Relaxed surfaces of Li19C48Ga8 (P-3m1)

Miller indices refer to the conventional cell with roughly a = 4.3 Å, c = 47.6 Å. A slab's termination, or an adsorbate's site, needn't be the most stable one. Unless it was free, the lattice is the bulk crystal's, which may come from another functional.

A (10-10) slab (144 C, 24 Ga and 57 Li atoms), relaxed in r2SCAN+rVV10 with the first 75 atoms held:
225
Lattice="4.3013 0 0 0 47.9195 0 0 0 26.4767" pbc="T T F"
C 0.718 1.806 11.996
C 3.584 1.806 11.996
C 0.718 5.422 11.996
C 3.584 5.422 11.996
C 0.717 9.04 11.996
C 3.584 9.04 11.996
C 0.717 12.669 11.997
C 3.584 12.669 11.997
Ga 2.151 16.401 11.997
Li 2.151 19.089 11.997
Ga 2.151 21.725 11.997
Li 2.151 24.581 11.997
Ga 2.151 27.236 11.997
Li 2.151 30.079 11.997
Li 2.151 32.984 11.997
C 0.717 35.251 11.997
C 3.584 35.251 11.997
C 0.718 38.88 11.996
C 3.584 38.88 11.996
C 0.718 42.497 11.996
C 3.584 42.497 11.996
C 0.718 46.114 11.996
C 3.584 46.114 11.996
Li 0 0 13.238
C 1.435 1.806 13.238
C 2.866 1.806 13.238
Li 0 3.613 13.238
C 1.435 5.422 13.238
C 2.866 5.422 13.238
Li 0 7.233 13.238
C 1.435 9.04 13.238
C 2.866 9.04 13.238
Li 0 10.849 13.238
C 1.434 12.669 13.238
C 2.868 12.669 13.238
Ga 0 16.705 13.238
Li 0 19.738 13.238
Li 0 22.369 13.238
Li 0 25.551 13.238
Li 0 28.181 13.238
Ga 0 31.215 13.238
C 1.434 35.251 13.238
C 2.868 35.251 13.238
Li 0 37.07 13.238
C 1.435 38.88 13.238
C 2.866 38.88 13.238
Li 0 40.687 13.238
C 1.435 42.497 13.238
C 2.866 42.497 13.238
Li 0 44.307 13.238
C 1.435 46.114 13.238
C 2.866 46.114 13.238
C 0.718 1.806 14.481
C 3.584 1.806 14.481
C 0.718 5.422 14.481
C 3.584 5.422 14.481
C 0.718 9.04 14.481
C 3.584 9.04 14.481
C 0.717 12.669 14.48
C 3.584 12.669 14.48
Li 2.151 14.936 14.48
Li 2.151 17.841 14.48
Ga 2.151 20.684 14.48
Li 2.151 23.339 14.48
Ga 2.151 26.195 14.48
Li 2.151 28.83 14.48
Ga 2.151 31.519 14.48
C 0.717 35.251 14.48
C 3.584 35.251 14.48
C 0.717 38.88 14.481
C 3.584 38.88 14.481
C 0.718 42.497 14.481
C 3.584 42.497 14.481
C 0.718 46.114 14.481
C 3.584 46.114 14.481
Li 2.151 14.986 6.701
Li 2.151 40.128 6.824
C 0.656 41.74 7.191
C 3.645 41.74 7.191
C 0.645 3.1 7.348
C 3.656 3.1 7.348
Li 0 23.253 7.327
Li 2.151 36.725 7.333
Li 0 17.897 7.524
Ga 0 15.323 7.799
Li 2.151 4.846 8.01
Li 2.151 11.835 8.08
Li 0 33.31 8.14
Ga 0 20.638 8.277
Ga 0 25.767 8.273
C 1.49 38.541 8.349
C 2.811 38.541 8.349
C 1.435 42.119 8.329
C 2.866 42.119 8.329
C 1.439 2.562 8.396
C 2.862 2.562 8.396
C 1.495 9.795 8.431
C 2.806 9.795 8.431
C 1.482 34.865 8.352
C 2.819 34.865 8.352
C 1.432 14.074 8.646
C 2.869 14.074 8.646
Li 2.151 44.737 8.62
Li 2.151 47.295 8.592
Li 2.151 7.376 8.923
Li 2.151 27.724 9.007
Li 2.151 19.331 9.156
Li 2.151 21.967 9.318
Ga 2.151 16.646 9.376
Li 2.151 25.015 9.387
C 0.715 35.099 9.538
C 3.587 35.099 9.538
C 0.709 38.715 9.537
C 3.593 38.715 9.537
C 0.718 42.337 9.543
C 3.584 42.337 9.543
C 0.699 46.071 9.509
C 3.602 46.071 9.509
C 0.716 2.173 9.568
C 3.585 2.173 9.568
C 0.685 5.797 9.55
C 3.616 5.797 9.55
C 0.707 9.425 9.563
C 3.594 9.425 9.563
C 0.723 13.266 9.608
C 3.578 13.266 9.608
Ga 2.151 30.764 9.553
Li 0 23.329 10.54
Li 0 28.851 10.499
Li 0 17.881 10.619
Ga 0 31.504 10.646
Ga 0 26.227 10.744
C 1.443 1.924 10.767
C 2.859 1.924 10.767
C 1.428 5.554 10.756
C 2.874 5.554 10.756
C 1.438 9.181 10.763
C 2.863 9.181 10.763
C 1.44 12.836 10.777
C 2.861 12.836 10.777
Ga 0 20.666 10.783
C 1.435 35.206 10.763
C 2.866 35.206 10.763
C 1.434 38.821 10.754
C 2.867 38.821 10.754
C 1.443 42.452 10.764
C 2.858 42.452 10.764
C 1.419 46.092 10.751
C 2.883 46.092 10.751
Li 0 15.029 10.873
Li 0 32.89 15.603
C 1.419 1.827 15.726
C 2.883 1.827 15.726
C 1.443 5.468 15.713
C 2.858 5.468 15.713
C 1.434 9.098 15.723
C 2.867 9.098 15.723
C 1.435 12.713 15.713
C 2.866 12.713 15.713
Ga 0 21.693 15.732
Ga 0 27.254 15.694
C 1.44 35.083 15.699
C 2.861 35.083 15.699
C 1.438 38.739 15.714
C 2.863 38.739 15.714
C 1.428 42.365 15.721
C 2.874 42.365 15.721
C 1.443 45.995 15.71
C 2.859 45.995 15.71
Ga 0 16.415 15.83
Li 0 24.591 15.936
Li 0 30.039 15.858
Li 0 19.068 15.977
C 0.718 5.583 16.934
C 3.584 5.583 16.934
C 0.709 9.204 16.94
C 3.593 9.204 16.94
C 0.715 12.82 16.939
C 3.587 12.82 16.939
Ga 2.151 17.156 16.924
C 0.723 34.654 16.868
C 3.578 34.654 16.868
C 0.707 38.495 16.914
C 3.594 38.495 16.914
C 0.685 42.123 16.926
C 3.616 42.123 16.926
C 0.716 45.747 16.908
C 3.585 45.747 16.908
C 0.699 1.848 16.968
C 3.602 1.848 16.968
Li 2.151 22.905 17.089
Ga 2.151 31.274 17.1
Li 2.151 25.953 17.158
Li 2.151 28.588 17.32
Li 2.151 20.195 17.47
Li 2.151 40.544 17.554
C 1.432 33.846 17.831
C 2.869 33.846 17.831
Li 2.151 0.624 17.884
Li 2.151 3.182 17.857
C 1.495 38.125 18.046
C 2.806 38.125 18.046
C 1.435 5.8 18.148
C 2.866 5.8 18.148
C 1.49 9.379 18.128
C 2.811 9.379 18.128
C 1.482 13.054 18.125
C 2.819 13.054 18.125
C 1.439 45.357 18.081
C 2.862 45.357 18.081
Ga 0 22.153 18.204
Ga 0 27.282 18.2
Li 0 14.609 18.337
Li 2.151 36.085 18.397
Li 2.151 43.074 18.467
Ga 0 32.597 18.678
Li 0 30.023 18.953
Li 2.151 11.194 19.143
Li 0 24.666 19.15
C 0.645 44.819 19.128
C 3.656 44.819 19.128
C 0.656 6.179 19.286
C 3.645 6.179 19.286
Li 2.151 7.792 19.653
Li 2.151 32.934 19.776
